Relaxed structures: Ia-3 Pr2O3(110) on Cmc21 BaMgF4(010)

1 cell of Pr2O3(110) on 4 of BaMgF4(010), with [1-1-1] along [20-1]; the film is strained by +3.6% and +2.8% in the plane and −3.0% along its normal. The learned potential PET-MAD placed the film on the substrate, for up to three pairs of terminations. DFT then relaxed up to 6 Å on each side of the interface, with the rest of the substrate held and the rest of the film rigid, and the same atoms of each slab alone.

The interface (24 Ba, 96 F, 24 Mg, 60 O and 40 Pr atoms), relaxed in r2SCAN+rVV10:
244
Lattice="8.217 5.7646 0 -8.217 5.7646 0 0 0 53.76" pbc="T T F"
F -2.054 4.315 7.182
F 2.054 4.315 7.182
F -2.054 10.079 7.182
F 2.054 10.079 7.182
F -6.163 7.196 7.557
F -2.054 7.196 7.557
F 2.054 7.196 7.557
F 6.163 7.196 7.557
Ba -4.111 2.891 8.046
Ba -0.003 2.891 8.046
Ba 4.106 2.891 8.046
Ba -0.003 8.656 8.046
Mg -6.162 5.606 8.623
Mg -2.054 5.606 8.623
Mg 2.055 5.606 8.623
Mg 6.163 5.606 8.623
F -4.109 5.572 8.793
F 0 5.572 8.793
F 4.108 5.572 8.793
F 0 11.337 8.793
F -2.055 3.886 9.704
F 2.054 3.886 9.704
F -2.055 9.651 9.704
F 2.054 9.651 9.704
F -6.163 6.726 10.255
F -2.054 6.726 10.255
F 2.054 6.726 10.255
F 6.163 6.726 10.255
F 0.001 2.664 11.084
F -4.108 8.429 11.084
F 0.001 8.429 11.084
F 4.109 8.429 11.084
Mg -2.053 2.69 11.227
Mg 2.055 2.69 11.227
Mg -2.053 8.455 11.227
Mg 2.056 8.455 11.227
Ba -4.109 5.752 12.055
Ba 0 5.752 12.055
Ba 4.109 5.752 12.055
Ba 0 11.516 12.055
F -2.054 4.199 12.413
F 2.054 4.199 12.413
F -2.054 9.963 12.413
F 2.054 9.963 12.413
F -2.054 1.515 12.781
F 2.054 1.515 12.781
F -2.054 7.279 12.781
F 2.054 7.279 12.781
F -4.109 4.397 14.303
F 0 4.397 14.303
F 4.109 4.397 14.303
F 0 10.162 14.303
F 0 1.317 14.671
F -4.109 7.081 14.671
F 0 7.081 14.671
F 4.109 7.081 14.671
Ba -2.054 2.869 15.03
Ba 2.054 2.869 15.03
Ba -2.054 8.634 15.03
Ba 2.054 8.634 15.03
Mg -4.109 5.569 15.856
Mg 0 5.569 15.856
Mg 4.109 5.569 15.856
Mg 0 11.334 15.856
F -6.163 5.54 15.98
F -2.054 5.54 15.98
F 2.054 5.54 15.98
F 6.163 5.54 15.98
F -4.109 3.819 16.786
F 0 3.819 16.786
F 4.109 3.819 16.786
F 0 9.584 16.786
F 0 0.937 17.421
F -4.109 6.702 17.421
F 0 6.702 17.421
F 4.108 6.702 17.421
F -2.054 2.657 18.227
F 2.054 2.657 18.227
F -2.054 8.422 18.227
F 2.054 8.422 18.227
Mg 0 2.687 18.351
Mg -4.109 8.452 18.351
Mg 0 8.452 18.351
Mg 4.109 8.452 18.351
Ba -6.163 5.752 19.177
Ba -2.054 5.752 19.177
Ba 2.054 5.752 19.177
Ba 6.163 5.752 19.177
F -4.108 4.199 19.535
F 0 4.199 19.535
F 4.108 4.199 19.535
F 0 9.963 19.535
F 0 1.515 19.904
F -4.109 7.279 19.904
F 0 7.279 19.904
F 4.109 7.279 19.904
F -6.163 4.397 21.426
F -2.054 4.397 21.426
F 2.054 4.397 21.426
F 6.163 4.397 21.426
F -6.163 7.081 21.794
F -2.054 7.081 21.794
F 2.054 7.081 21.794
F 6.163 7.081 21.794
Ba -4.112 2.892 22.129
Ba -0.003 2.869 22.13
Ba -4.107 8.629 22.136
Ba 0.003 8.651 22.136
F -4.109 5.547 23.025
Mg -6.159 5.563 23.003
Mg -2.082 5.574 23.01
Mg 2.049 5.578 22.991
Mg 6.191 5.566 22.999
F 0.002 11.294 23.029
F -0.009 5.543 23.128
F 4.112 5.542 23.132
F -2.058 3.772 23.876
F 2.055 3.813 23.91
F -2.053 9.542 23.906
F 2.055 9.531 23.889
F 2.033 6.648 24.636
F 6.213 6.631 24.635
F -6.181 6.681 24.567
F -2.076 6.651 24.657
Mg 2.037 2.644 25.421
Mg -2.103 2.661 25.431
F 4.097 8.332 25.354
F 0.032 8.386 25.406
F -0.042 2.689 25.461
Mg -2.006 8.439 25.484
F -4.088 8.463 25.475
Mg 2.076 8.46 25.485
Ba 4.097 5.666 26.285
Ba 0.008 5.748 26.359
F -2.06 4.197 26.632
F 2.01 4.182 26.648
Ba -0.02 0.065 26.726
F -2.063 9.95 26.685
F 2.122 10.027 26.676
Ba -4.06 5.932 26.887
F 2.042 1.608 27.025
F -2.21 1.597 27.13
F -1.878 7.377 27.186
F 2.072 7.389 27.181
O 4.096 4.736 28.733
O -0.116 9.967 28.84
Pr -1.731 3.141 28.901
Pr 2.073 3.275 28.95
O -0.045 4.726 28.941
O 0.181 1.7 29.035
O -3.917 4.29 29.03
Pr 2.066 9.152 29.036
O -4.351 7.513 29.106
Pr -2.356 8.916 29.096
O 2.138 7.397 30.504
Pr 7.947 5.872 30.63
O -2.285 1.724 30.662
O -1.867 7.067 30.719
Pr -4.054 5.949 30.808
Pr 4.069 5.896 30.811
O -6.277 4.759 30.96
Pr 0.26 5.948 31.007
O 2.201 4.341 31.064
O 6.006 4.421 31.107
O 0.065 1.347 32.632
O -4.336 7.565 32.622
Pr 2.335 8.793 32.603
Pr -2.078 2.689 32.815
O -3.776 4.421 32.765
O -0.354 4.425 32.778
Pr -2.055 8.409 32.763
O 3.99 7.115 32.945
O 0.243 7.55 32.94
Pr 1.765 3.008 32.989
O 6.247 4.416 34.408
Pr -4.366 5.934 34.501
O 1.873 10.117 34.498
O 2.181 4.748 34.606
Pr -0.013 0.132 34.713
Pr -0.013 5.898 34.714
O -2.214 7.041 34.824
O -1.901 1.674 34.926
Pr 4.341 5.855 34.929
O 1.935 1.61 35.018
Pr -1.837 8.772 36.423
O -0.244 4.25 36.469
O -4.061 4.669 36.48
Pr 2.01 3.374 36.642
O 0.291 7.381 36.598
Pr 2.025 9.102 36.63
O 3.777 7.38 36.673
Pr -2.318 3.032 36.844
O 4.317 4.234 36.803
O -0.086 10.431 36.791
O 2.137 1.607 38.257
Pr -0.253 5.887 38.353
O 6.297 7.038 38.441
O -2.237 7.443 38.352
Pr -4.122 5.895 38.558
Pr 4.096 5.888 38.56
O 1.888 4.75 38.68
O -6.004 4.349 38.766
Pr -7.989 5.904 38.768
O -2.166 4.419 38.859
Pr 2.29 2.991 40.275
O 0.059 7.129 40.33
O 3.871 7.55 40.314
O 4.408 4.408 40.45
Pr -2.043 2.649 40.474
Pr -2.055 8.453 40.489
O -0.319 10.179 40.524
O 0.215 1.777 40.647
O -4.188 7.116 40.642
Pr 1.809 8.783 40.694
O 1.887 4.337 42.23
O -1.976 4.404 42.152
Pr 3.838 5.912 42.238
Pr -0.01 0.115 42.435
O -6.019 4.736 42.368
Pr 0.011 5.892 42.425
O 6.013 7.027 42.509
Pr -3.835 5.842 42.61
O -1.896 7.426 42.656
O 1.946 7.394 42.714
Pr -1.811 2.951 44.205
O 4.172 4.623 44.245
O 0.257 1.6 44.319
O -0.245 10.046 44.289
Pr 2.047 3.268 44.403
O -0.025 4.67 44.53
O -4.385 7.297 44.544
Pr 2.026 9.122 44.5
O -3.882 4.301 44.621
Pr -2.243 8.659 44.763
O 1.991 7.245 45.902
O 5.912 7.296 45.946
Pr 7.863 5.81 46.074
Pr -4.125 5.838 46.245
Pr 4.137 5.774 46.242
O -1.895 6.749 46.188
O -6.274 5.093 46.282
O 2.157 4.366 46.444
Pr 0.35 5.834 46.436
O 6.03 4.457 46.511

The strained slab of Ia-3 Pr2O3(110) alone (60 O and 40 Pr atoms), relaxed in r2SCAN+rVV10:
100
Lattice="8.217 5.7646 0 -8.217 5.7646 0 0 0 32" pbc="T T F"
Pr -1.7 3.098 7.231
O 4.057 4.724 7.151
O -0.21 9.768 7.295
O 0.245 1.768 7.351
Pr 2.063 3.402 7.43
Pr 2.035 9.225 7.441
O -3.878 4.096 7.501
O -0.168 4.648 7.551
Pr -2.444 8.929 7.586
O -4.501 7.622 7.653
O 2.108 7.451 8.821
Pr 7.952 5.893 8.872
O -2.219 1.726 8.977
Pr -4.031 5.918 9.102
Pr 4.065 5.962 9.138
O -1.909 7.1 9.109
O -6.288 4.764 9.274
Pr 0.218 5.99 9.423
O 2.201 4.422 9.479
O 5.942 4.447 9.485
O 0.065 1.325 10.953
O -4.346 7.558 10.997
Pr 2.34 8.818 10.97
O -3.793 4.421 11.13
Pr -2.064 2.697 11.157
O -0.366 4.435 11.174
Pr -2.091 8.424 11.152
O 3.99 7.144 11.29
O 0.232 7.583 11.324
Pr 1.767 2.998 11.352
O 6.241 4.43 12.764
Pr -4.372 5.948 12.857
O 1.866 10.132 12.854
O 2.174 4.763 12.962
Pr -0.02 0.146 13.069
Pr -0.02 5.912 13.07
O -2.221 7.056 13.18
O -1.907 1.688 13.282
Pr 4.335 5.869 13.285
O 1.928 1.625 13.374
O -0.25 4.265 14.825
O -4.067 4.684 14.836
Pr -1.843 8.787 14.78
Pr 2.004 3.389 14.998
O 0.284 7.396 14.954
O 3.771 7.394 15.029
Pr 2.018 9.117 14.986
O -0.092 10.446 15.147
Pr -2.324 3.046 15.2
O 4.31 4.249 15.159
O 2.13 1.622 16.613
Pr -0.259 5.902 16.709
O -2.244 7.458 16.708
O 6.291 7.053 16.797
Pr -4.128 5.91 16.914
Pr 4.09 5.903 16.917
O 1.881 4.764 17.036
O -6.01 4.364 17.122
Pr -7.995 5.919 17.124
O -2.172 4.433 17.215
Pr 2.283 3.005 18.631
O 0.052 7.144 18.686
O 3.865 7.565 18.67
Pr -2.049 2.664 18.83
O 4.401 4.423 18.806
Pr -2.061 8.468 18.845
O -0.326 10.194 18.88
O 0.209 1.792 19.003
O -4.194 7.131 18.998
Pr 1.803 8.798 19.05
O -1.982 4.419 20.508
O 1.881 4.352 20.586
Pr 3.832 5.927 20.594
O -6.025 4.75 20.724
Pr -0.016 0.13 20.791
Pr 0.005 5.906 20.781
O 6.007 7.042 20.865
Pr -3.841 5.857 20.966
O -1.903 7.441 21.012
O 1.94 7.409 21.07
Pr -1.817 2.966 22.561
O 4.165 4.638 22.602
O -0.252 10.061 22.645
O 0.251 1.615 22.675
Pr 2.04 3.283 22.759
O -0.031 4.684 22.886
O -4.391 7.311 22.901
Pr 2.02 9.137 22.856
O -3.889 4.316 22.978
Pr -2.25 8.673 23.119
O 1.984 7.26 24.258
O 5.906 7.311 24.302
Pr 7.857 5.825 24.43
O -1.901 6.764 24.544
O -6.28 5.107 24.638
Pr 4.131 5.788 24.598
Pr -4.131 5.853 24.601
O 2.15 4.381 24.8
Pr 0.344 5.849 24.792
O 6.023 4.472 24.867

The interface (24 Ba, 96 F, 24 Mg, 60 O and 40 Pr atoms), relaxed in r2SCAN+rVV10:
244
Lattice="8.217 5.7646 0 -8.217 5.7646 0 0 0 53.76" pbc="T T F"
F -2.054 4.315 7.174
F 2.054 4.315 7.174
F -2.054 10.079 7.174
F 2.054 10.079 7.174
F -6.163 7.196 7.549
F -2.054 7.196 7.549
F 2.054 7.196 7.549
F 6.163 7.196 7.549
Ba -4.111 2.891 8.038
Ba -0.003 2.891 8.038
Ba 4.106 2.891 8.038
Ba -0.003 8.656 8.038
Mg -6.162 5.606 8.615
Mg -2.054 5.606 8.615
Mg 2.055 5.606 8.615
Mg 6.163 5.606 8.615
F -4.109 5.572 8.785
F 0 5.572 8.785
F 4.108 5.572 8.785
F 0 11.337 8.785
F -2.055 3.886 9.695
F 2.054 3.886 9.695
F -2.055 9.651 9.695
F 2.054 9.651 9.695
F -6.163 6.726 10.247
F -2.054 6.726 10.247
F 2.054 6.726 10.247
F 6.163 6.726 10.247
F 0.001 2.664 11.076
F -4.108 8.429 11.076
F 0.001 8.429 11.076
F 4.109 8.429 11.076
Mg -2.053 2.69 11.218
Mg 2.055 2.69 11.218
Mg -2.053 8.455 11.218
Mg 2.056 8.455 11.218
Ba -4.109 5.752 12.046
Ba 0 5.752 12.046
Ba 4.109 5.752 12.046
Ba 0 11.516 12.046
F -2.054 4.199 12.405
F 2.054 4.199 12.405
F -2.054 9.963 12.405
F 2.054 9.963 12.405
F -2.054 1.515 12.773
F 2.054 1.515 12.773
F -2.054 7.279 12.773
F 2.054 7.279 12.773
F -4.109 4.397 14.295
F 0 4.397 14.295
F 4.109 4.397 14.295
F 0 10.162 14.295
F 0 1.317 14.663
F -4.109 7.081 14.663
F 0 7.081 14.663
F 4.109 7.081 14.663
Ba -2.054 2.869 15.022
Ba 2.054 2.869 15.022
Ba -2.054 8.634 15.022
Ba 2.054 8.634 15.022
Mg -4.109 5.569 15.848
Mg 0 5.569 15.848
Mg 4.109 5.569 15.848
Mg 0 11.334 15.848
F -6.163 5.54 15.972
F -2.054 5.54 15.972
F 2.054 5.54 15.972
F 6.163 5.54 15.972
F -4.109 3.819 16.778
F 0 3.819 16.778
F 4.109 3.819 16.778
F 0 9.584 16.778
F 0 0.937 17.413
F -4.109 6.702 17.413
F 0 6.702 17.413
F 4.108 6.702 17.413
F -2.054 2.657 18.218
F 2.054 2.657 18.218
F -2.054 8.422 18.218
F 2.054 8.422 18.218
Mg 0 2.687 18.343
Mg -4.109 8.452 18.343
Mg 0 8.452 18.343
Mg 4.109 8.452 18.343
Ba -6.163 5.752 19.169
Ba -2.054 5.752 19.169
Ba 2.054 5.752 19.169
Ba 6.163 5.752 19.169
F -4.108 4.199 19.527
F 0 4.199 19.527
F 4.108 4.199 19.527
F 0 9.963 19.527
F 0 1.515 19.895
F -4.109 7.279 19.895
F 0 7.279 19.895
F 4.109 7.279 19.895
F -6.163 4.397 21.418
F -2.054 4.397 21.418
F 2.054 4.397 21.418
F 6.163 4.397 21.418
F -6.163 7.081 21.786
F -2.054 7.081 21.786
F 2.054 7.081 21.786
F 6.163 7.081 21.786
Ba 0 2.871 22.134
Ba 4.104 2.895 22.122
Ba -0.002 8.645 22.122
Ba 4.115 8.634 22.117
F 4.101 5.522 23.012
Mg -6.187 5.57 22.985
Mg -2.024 5.58 22.99
F 0.001 5.55 23.039
Mg 2.058 5.561 22.991
Mg 6.152 5.557 22.988
F 0.001 11.289 23.035
F -4.1 5.532 23.139
F -2.022 3.832 23.93
F 2.028 3.785 23.919
F -2.054 9.528 23.893
F 2.051 9.545 23.871
F 6.162 6.669 24.542
F -6.164 6.632 24.62
F -2.032 6.646 24.644
F 2.04 6.638 24.59
Mg -2.012 2.628 25.417
F 0.02 2.555 25.408
F -0.024 8.357 25.433
Mg 2.095 8.403 25.394
F -4.143 8.465 25.382
F 4.145 8.558 25.4
Mg 2.048 2.657 25.48
Mg -2.125 8.447 25.48
Ba -4.094 5.561 26.238
Ba 0.017 0.062 26.612
Ba -0.03 6.005 26.61
F 2.014 9.892 26.63
F -1.995 9.919 26.726
F -1.893 4.103 26.773
F 1.833 4.136 26.813
Ba 4.071 5.602 26.869
F 6.065 7.237 26.983
F 2.145 7.321 27.005
F -5.954 7.267 27.116
F -2.27 7.322 27.146
O -4.199 4.522 28.72
O 0.101 10.201 28.749
Pr -2.412 2.918 28.898
O 4.175 3.961 28.907
Pr 2.014 8.829 28.935
O 0.123 7.193 29.05
O -0.165 1.893 29.106
Pr 2.008 2.967 29.076
Pr -1.782 8.829 29.108
O 4.055 7.239 29.205
Pr -7.987 5.892 30.625
O -1.978 4.244 30.735
O 1.767 4.638 30.669
Pr 4.078 5.484 30.81
Pr -4.093 5.577 30.83
O -5.852 7.291 30.829
O -2.376 7.301 30.901
O 6.36 4.638 30.989
Pr -0.291 5.95 31.033
O 2.009 9.996 30.996
O 4.211 7.3 32.465
O -0.188 1.468 32.596
Pr 1.743 3.048 32.623
O 0.15 7.656 32.665
Pr -2.055 3.022 32.829
Pr -2.077 8.787 32.788
O 3.921 4.167 32.911
O -3.936 4.57 32.999
Pr 2.338 8.763 32.994
O -0.1 4.503 33.107
Pr 4.343 5.918 34.52
O 2.112 1.78 34.574
O -2.292 7.124 34.558
Pr -0.001 0.456 34.734
Pr 0.011 6.26 34.718
O -1.756 10.266 34.694
O 1.734 10.259 34.768
O -2.135 1.793 34.886
Pr -4.354 5.89 34.938
O 2.268 7.132 34.891
O 0.083 4.493 36.344
O 3.926 4.557 36.435
Pr -2.313 8.74 36.438
O -3.983 4.161 36.543
Pr 2.04 3.013 36.65
Pr 2.04 8.776 36.651
O -0.161 7.633 36.761
O 0.152 1.471 36.863
Pr -1.822 3.054 36.866
O -4.229 7.299 36.955
O -6.408 4.658 38.406
Pr 0.216 5.902 38.36
O -2.008 10.005 38.416
O 2.344 7.293 38.535
Pr -4.153 5.535 38.579
Pr 4.078 5.571 38.567
O 5.83 7.294 38.61
O 1.967 4.242 38.728
O -1.847 4.675 38.74
Pr 7.952 5.877 38.781
O -4.027 7.302 40.194
O -0.184 7.23 40.289
Pr 1.801 8.786 40.289
O 0.134 1.871 40.378
Pr -2.067 3.021 40.498
Pr -2.069 8.779 40.495
O -4.276 4.159 40.617
Pr 2.281 3.005 40.705
O 4.266 4.56 40.703
O -0.113 10.255 40.796
Pr -3.872 5.931 42.255
O 5.918 7.127 42.288
O 2.127 7.537 42.315
Pr 0.015 0.483 42.437
O -1.751 4.502 42.399
Pr -0.026 6.208 42.442
O 1.737 4.518 42.47
Pr 3.825 5.885 42.616
O -5.959 7.167 42.596
O -2.146 7.602 42.627
O 0.17 10.267 44.147
Pr -2.276 2.957 44.21
O -4.258 4.53 44.16
O 4.188 4.214 44.376
O -0.162 1.799 44.496
Pr 1.958 3.025 44.5
Pr 2.062 8.743 44.472
O 0.121 7.203 44.633
Pr -1.842 8.814 44.709
O 4.032 7.236 44.806
O -1.867 4.323 46.05
O -5.803 7.102 45.974
Pr -7.877 5.791 46.075
O 1.814 4.878 46.153
Pr -4.141 5.579 46.216
O -2.322 7.188 46.246
O 6.31 4.955 46.344
Pr 4.098 5.508 46.263
Pr -0.352 5.876 46.441
O 2.06 9.993 46.433

The strained slab of Ia-3 Pr2O3(110) alone (60 O and 40 Pr atoms), relaxed in r2SCAN+rVV10:
100
Lattice="8.217 5.7646 0 -8.217 5.7646 0 0 0 32" pbc="T T F"
O 0.093 10.32 7.142
O -4.265 4.652 7.206
Pr -2.505 3.128 7.314
O 4.202 3.882 7.431
O -0.242 2.244 7.537
Pr 2.004 3.162 7.514
Pr 1.963 9.001 7.5
O 0.188 7.458 7.734
Pr -1.732 8.974 7.654
O 4.054 7.512 7.824
Pr 0.164 0.337 8.909
O 1.766 4.736 9.081
O 2.29 1.684 9.181
O -2.072 4.345 9.153
Pr 4.073 5.591 9.186
Pr -4.14 5.717 9.266
O 6.372 4.752 9.41
O -2.387 7.397 9.377
Pr -0.328 6.058 9.487
O 1.932 10.167 9.457
O 4.165 7.385 10.929
O -0.221 1.563 11.004
Pr 1.703 3.148 11.049
O 0.114 7.754 11.131
Pr -2.112 3.094 11.238
Pr -2.105 8.897 11.244
O 3.898 4.274 11.315
O -3.977 4.671 11.429
Pr 2.294 8.864 11.433
O -0.126 4.593 11.53
Pr 4.305 6.021 12.949
O 2.074 1.883 13.004
O -2.331 7.227 12.988
O 6.423 4.604 13.123
Pr -0.028 6.363 13.148
Pr -0.04 0.559 13.163
O -6.521 4.598 13.197
O -2.173 1.896 13.316
O 2.23 7.235 13.32
Pr -4.393 5.994 13.367
O 0.045 4.597 14.774
O 3.888 4.66 14.864
Pr -2.351 8.843 14.867
O -4.021 4.264 14.972
Pr 2.002 3.116 15.079
Pr 2.002 8.879 15.08
O -0.2 7.736 15.19
O 0.114 1.574 15.292
Pr -1.861 3.158 15.295
O -4.267 7.402 15.384
O 6.171 4.343 16.846
O -6.446 4.762 16.835
Pr 0.178 6.005 16.79
Pr -4.192 5.638 17.009
Pr 4.04 5.674 16.996
O 2.306 7.396 16.965
O 5.792 7.397 17.039
Pr -0.303 0.216 17.21
O 1.929 4.346 17.157
O -1.885 4.778 17.169
O -4.065 7.405 18.623
O -0.222 7.333 18.718
Pr 1.762 8.889 18.719
O 0.096 1.974 18.807
Pr -2.106 3.124 18.927
Pr -2.107 8.882 18.924
O -4.314 4.263 19.046
Pr 2.243 3.108 19.134
O 4.228 4.663 19.132
O -0.151 10.358 19.225
Pr -3.91 6.034 20.684
O 5.879 7.231 20.717
O 2.089 7.64 20.744
O -1.789 4.606 20.828
Pr -0.023 0.586 20.866
O 1.699 4.621 20.899
Pr -0.065 6.311 20.871
Pr 3.787 5.989 21.046
O -5.998 7.271 21.026
O -2.184 7.705 21.057
Pr -2.315 3.061 22.639
O -4.296 4.634 22.589
O 0.131 10.37 22.576
O 4.15 4.317 22.805
O -0.2 1.903 22.925
Pr 1.92 3.128 22.929
Pr 2.024 8.846 22.901
O 0.082 7.306 23.062
Pr -1.88 8.918 23.138
O 3.994 7.34 23.235
O -5.841 7.205 24.403
O -1.905 4.426 24.479
Pr -7.915 5.894 24.504
O 1.775 4.981 24.582
Pr -4.179 5.682 24.645
Pr 4.06 5.611 24.692
O -2.36 7.291 24.675
O 6.272 5.058 24.773
Pr -0.391 5.979 24.87
O 2.022 10.097 24.862
